Relaxed structures: Zn(0001) on LiTaO3(11−20) (lithium niobate structure)

The metal film is strained to fit the substrate, and the learned potential PET-MAD placed it. DFT then relaxed the substrate's upper half and the film's two nearest planes, with the rest of the film rigid.

The interface (16 Li, 48 O, 16 Ta and 56 Zn atoms), relaxed in r2SCAN+rVV10:
136
Lattice="-6.9979 5.4349 0 -7.9607 -5.4349 0 0 0 31.4411" pbc="T T F"
Li -6.702 -1.518 5.5
Li -6.221 3.917 5.5
O -12.945 0.146 5.868
O -5.466 0.146 5.868
O -7.687 -3.07 6.185
O -7.205 2.365 6.185
O -8.052 -0.55 6.548
O -7.571 4.885 6.548
Ta -7.146 -4.715 7.097
O -10.702 -1.953 7.128
O -3.223 -1.953 7.128
Ta -6.665 0.72 7.097
Li -11.514 -0.266 7.16
Li -4.035 -0.266 7.16
Ta -8.926 -2.094 7.436
Ta -8.445 3.341 7.436
O -8.872 -3.904 8.319
O -13.277 -0.723 8.332
O -5.798 -0.723 8.332
O -8.391 1.531 8.319
Li -4.778 -2.41 8.436
Li -4.297 3.025 8.436
O -6.229 -3.633 8.541
O -5.748 1.802 8.541
O -8.604 -1.261 9.078
O -8.123 4.174 9.078
O -10.889 0.478 9.152
O -3.409 0.478 9.152
Ta -12.814 0.293 9.916
Ta -5.335 0.293 9.916
Ta -9.149 0.529 9.919
Ta -1.669 0.529 9.919
Li -7.641 -2.754 9.97
Li -7.16 2.681 9.97
O -7.619 -4.917 10.551
O -7.137 0.518 10.551
O -9.757 -3.256 10.812
O -12.415 -1.344 10.8
O -4.944 -1.334 10.828
O -9.275 2.179 10.812
O -2.042 -0.514 11.55
O -12.121 1.374 11.467
O -4.635 1.377 11.452
O -9.518 -0.506 11.55
O -7.371 -2.272 11.836
O -6.895 3.162 11.841
Ta -5.53 -2.468 12.402
Li -7.512 0.023 12.379
Li -0.035 -0.003 12.366
Ta -5.044 2.981 12.365
Ta -9.284 -2.208 12.505
Li -11.204 -0.058 12.523
Li -3.755 -0.093 12.479
Ta -8.817 3.212 12.519
O -11.128 -2.125 13.052
O -3.661 -2.131 13.082
O -13.319 -0.546 13.246
O -5.835 -0.542 13.245
O -9.034 -4.027 13.317
O -8.59 1.411 13.333
O -5.882 -3.304 14.097
O -8.624 -1.265 14.079
O -5.358 2.149 14.062
O -8.158 4.169 14.089
O -10.966 0.224 14.662
O -3.474 0.235 14.683
Ta -12.915 0.172 14.899
Ta -5.43 0.22 14.878
Li -11.551 -2.483 14.999
Ta -9.035 0.628 14.992
Ta -1.539 0.654 14.958
Li -4.067 -2.423 15.15
Li -6.77 3.001 15.242
Li -7.255 -2.405 15.28
O -7.144 0.869 15.517
O -7.652 -4.686 15.583
O -9.993 -3.237 15.807
O -12.935 -1.401 15.858
O -5.523 -1.324 15.889
O -9.551 2.131 15.881
Zn -10.052 -2.516 17.785
Zn -4.79 3.377 17.889
Zn -5.669 -0.974 17.979
Zn -9.216 1.828 17.959
Zn -8.325 -0.526 18.236
Zn -10.942 -0.208 18.401
Zn -3.94 1.047 18.368
Zn -6.54 1.391 18.362
Zn -7.417 3.72 18.439
Zn -4.835 -3.289 18.5
Zn -7.485 -2.855 18.498
Zn -3.062 -1.301 18.473
Zn -13.599 0.232 18.54
Zn -1.291 0.629 18.516
Zn -9.752 -1.041 20.724
Zn -7.986 0.907 20.72
Zn -3.575 2.47 20.72
Zn -6.258 -3.746 20.831
Zn -8.924 -3.358 20.801
Zn -4.511 -1.807 20.786
Zn -7.137 -1.412 20.768
Zn -12.377 -0.656 20.782
Zn -2.749 0.134 20.792
Zn -5.366 0.52 20.762
Zn -10.592 1.294 20.753
Zn -6.192 2.844 20.773
Zn -8.848 3.232 20.777
Zn -7.079 5.166 20.813
Zn -4.78 -3.239 23.127
Zn -7.416 -2.851 23.127
Zn -10.053 -2.462 23.127
Zn -3.005 -1.298 23.127
Zn -5.642 -0.909 23.127
Zn -8.279 -0.521 23.127
Zn -10.915 -0.133 23.127
Zn -13.552 0.255 23.127
Zn -1.23 0.643 23.127
Zn -3.867 1.032 23.127
Zn -6.504 1.42 23.127
Zn -9.141 1.808 23.127
Zn -4.729 3.361 23.127
Zn -7.366 3.749 23.127
Zn -6.25 -3.756 25.497
Zn -8.887 -3.368 25.497
Zn -4.475 -1.815 25.497
Zn -7.112 -1.427 25.497
Zn -9.749 -1.039 25.497
Zn -12.386 -0.651 25.497
Zn -2.701 0.126 25.497
Zn -5.338 0.514 25.497
Zn -7.974 0.902 25.497
Zn -10.611 1.29 25.497
Zn -3.563 2.455 25.497
Zn -6.2 2.843 25.497
Zn -8.837 3.231 25.497
Zn -7.062 5.172 25.497

The substrate's slab alone (16 Li, 48 O and 16 Ta atoms), relaxed in r2SCAN+rVV10:
80
Lattice="-6.9979 5.4349 0 -7.9607 -5.4349 0 0 0 31.4411" pbc="T T F"
Li -6.702 -1.518 5.5
Li -6.221 3.917 5.5
O -12.945 0.146 5.868
O -5.466 0.146 5.868
O -7.687 -3.07 6.185
O -7.205 2.365 6.185
O -8.052 -0.55 6.548
O -7.571 4.885 6.548
Ta -7.146 -4.715 7.097
O -10.702 -1.953 7.128
O -3.223 -1.953 7.128
Ta -6.665 0.72 7.097
Li -11.514 -0.266 7.16
Li -4.035 -0.266 7.16
Ta -8.926 -2.094 7.436
Ta -8.445 3.341 7.436
O -8.872 -3.904 8.319
O -13.277 -0.723 8.332
O -5.798 -0.723 8.332
O -8.391 1.531 8.319
Li -4.778 -2.41 8.436
Li -4.297 3.025 8.436
O -6.229 -3.633 8.541
O -5.748 1.802 8.541
O -8.604 -1.261 9.078
O -8.123 4.174 9.078
O -10.889 0.478 9.152
O -3.409 0.478 9.152
Ta -12.814 0.293 9.916
Ta -5.335 0.293 9.916
Ta -9.149 0.529 9.919
Ta -1.669 0.529 9.919
Li -7.641 -2.754 9.97
Li -7.16 2.681 9.97
O -7.619 -4.917 10.551
O -7.137 0.518 10.551
O -9.757 -3.256 10.812
O -12.433 -1.329 10.833
O -4.946 -1.322 10.84
O -9.275 2.179 10.812
O -12.12 1.373 11.457
O -4.64 1.375 11.453
O -9.539 -0.499 11.553
O -2.062 -0.501 11.551
O -7.382 -2.26 11.83
O -6.9 3.166 11.838
Li -7.974 -5.422 12.372
Ta -5.547 -2.488 12.414
Li -3.827 -0.137 12.432
Li -7.492 0.012 12.372
Ta -5.06 2.951 12.408
Ta -9.299 -2.19 12.513
Li -11.276 -0.105 12.486
Ta -8.819 3.246 12.515
O -11.143 -2.139 13.072
O -3.667 -2.145 13.077
O -9.036 -4.011 13.311
O -13.329 -0.579 13.265
O -5.839 -0.575 13.261
O -8.557 1.427 13.314
O -5.925 -3.342 14.069
O -8.636 -1.269 14.083
O -5.401 2.092 14.08
O -8.159 4.163 14.083
O -10.979 0.194 14.754
O -3.493 0.163 14.814
Ta -12.932 0.125 14.928
Ta -5.45 0.121 14.93
Ta -9.021 0.694 14.956
Ta -1.539 0.7 14.958
Li -11.526 -2.418 15.154
Li -7.222 -2.41 15.242
Li -3.982 -2.347 15.202
Li -6.723 3.014 15.249
O -7.672 -4.699 15.645
O -7.182 0.752 15.63
O -10.012 -3.276 15.846
O -12.995 -1.397 15.898
O -5.532 -1.403 15.897
O -9.529 2.134 15.876

The substrate's slab alone (16 Li, 48 O and 16 Ta atoms), relaxed in r2SCAN+rVV10:
80
Lattice="-6.9979 5.4349 0 -7.9607 -5.4349 0 0 0 31.4411" pbc="T T F"
Li -6.702 -1.518 5.5
Li -6.221 3.917 5.5
O -12.945 0.146 5.868
O -5.466 0.146 5.868
O -7.687 -3.07 6.185
O -7.205 2.365 6.185
O -8.052 -0.55 6.548
O -7.571 4.885 6.548
Ta -7.146 -4.715 7.097
O -10.702 -1.953 7.128
O -3.223 -1.953 7.128
Ta -6.665 0.72 7.097
Li -11.514 -0.266 7.16
Li -4.035 -0.266 7.16
Ta -8.926 -2.094 7.436
Ta -8.445 3.341 7.436
O -8.872 -3.904 8.319
O -13.277 -0.723 8.332
O -5.798 -0.723 8.332
O -8.391 1.531 8.319
Li -4.778 -2.41 8.436
Li -4.297 3.025 8.436
O -6.229 -3.633 8.541
O -5.748 1.802 8.541
O -8.604 -1.261 9.078
O -8.123 4.174 9.078
O -10.889 0.478 9.152
O -3.409 0.478 9.152
Ta -12.814 0.293 9.916
Ta -5.335 0.293 9.916
Ta -9.149 0.529 9.919
Ta -1.669 0.529 9.919
Li -7.641 -2.754 9.97
Li -7.16 2.681 9.97
O -7.619 -4.917 10.551
O -7.137 0.518 10.551
O -9.757 -3.256 10.812
O -9.275 2.179 10.812
O -12.428 -1.268 10.91
O -4.948 -1.268 10.91
O -9.596 -0.504 11.518
O -2.116 -0.504 11.518
O -12.161 1.414 11.465
O -4.682 1.414 11.465
O -7.365 -2.181 11.838
O -6.883 3.254 11.838
Li -11.377 -0.172 12.31
Li -3.897 -0.172 12.31
Li -14.872 -0.034 12.387
Li -7.392 -0.034 12.387
Ta -5.574 -2.504 12.514
Ta -9.316 -2.19 12.47
Ta -5.092 2.931 12.514
Ta -8.835 3.245 12.47
O -11.126 -2.235 13.117
O -3.647 -2.235 13.117
O -8.869 -3.985 13.286
O -13.177 -0.579 13.346
O -5.698 -0.579 13.346
O -8.387 1.45 13.286
O -8.701 -1.176 13.993
O -8.219 4.259 13.993
O -6.07 -3.308 14.15
O -5.589 2.127 14.15
O -10.853 0.661 14.923
Ta -8.887 0.734 14.927
O -3.374 0.661 14.923
Ta -1.408 0.734 14.927
Ta -12.806 0.121 15.025
Ta -5.326 0.121 15.025
Li -7.639 -2.248 15.247
Li -7.157 3.187 15.247
Li -11.201 -2.601 15.277
Li -10.72 2.834 15.277
O -7.627 -5.201 15.699
O -7.146 0.234 15.699
O -9.365 -3.129 15.828
O -8.883 2.306 15.828
O -12.393 -1.341 15.952
O -4.914 -1.341 15.952

The strained film alone (56 Zn atoms), relaxed in r2SCAN+rVV10:
56
Lattice="-6.9979 5.4349 0 -7.9607 -5.4349 0 0 0 31.4411" pbc="T T F"
Zn -5.19 -3.507 17.939
Zn -7.827 -3.119 17.939
Zn -10.464 -2.73 17.939
Zn -3.415 -1.566 17.939
Zn -6.052 -1.178 17.939
Zn -8.689 -0.789 17.939
Zn -11.326 -0.401 17.939
Zn -13.962 -0.013 17.939
Zn -1.641 0.375 17.939
Zn -4.277 0.763 17.939
Zn -6.914 1.152 17.939
Zn -9.551 1.54 17.939
Zn -5.14 3.093 17.939
Zn -7.776 3.481 17.939
Zn -6.661 -4.015 20.341
Zn -9.298 -3.627 20.341
Zn -4.886 -2.074 20.341
Zn -7.523 -1.686 20.341
Zn -10.16 -1.298 20.341
Zn -12.796 -0.909 20.341
Zn -3.111 -0.133 20.341
Zn -5.748 0.255 20.341
Zn -8.385 0.643 20.341
Zn -11.022 1.032 20.341
Zn -3.974 2.196 20.341
Zn -6.61 2.584 20.341
Zn -9.247 2.973 20.341
Zn -7.473 4.914 20.341
Zn -5.18 -3.496 22.669
Zn -7.817 -3.108 22.669
Zn -10.453 -2.72 22.669
Zn -3.405 -1.555 22.669
Zn -6.042 -1.167 22.669
Zn -8.679 -0.778 22.669
Zn -11.315 -0.39 22.669
Zn -13.952 -0.002 22.669
Zn -1.63 0.386 22.669
Zn -4.267 0.774 22.669
Zn -6.904 1.163 22.669
Zn -9.541 1.551 22.669
Zn -5.129 3.104 22.669
Zn -7.766 3.492 22.669
Zn -6.65 -4.014 25.04
Zn -9.287 -3.625 25.04
Zn -4.876 -2.072 25.04
Zn -7.512 -1.684 25.04
Zn -10.149 -1.296 25.04
Zn -12.786 -0.908 25.04
Zn -3.101 -0.132 25.04
Zn -5.738 0.257 25.04
Zn -8.375 0.645 25.04
Zn -11.011 1.033 25.04
Zn -3.963 2.198 25.04
Zn -6.6 2.586 25.04
Zn -9.237 2.974 25.04
Zn -7.462 4.915 25.04
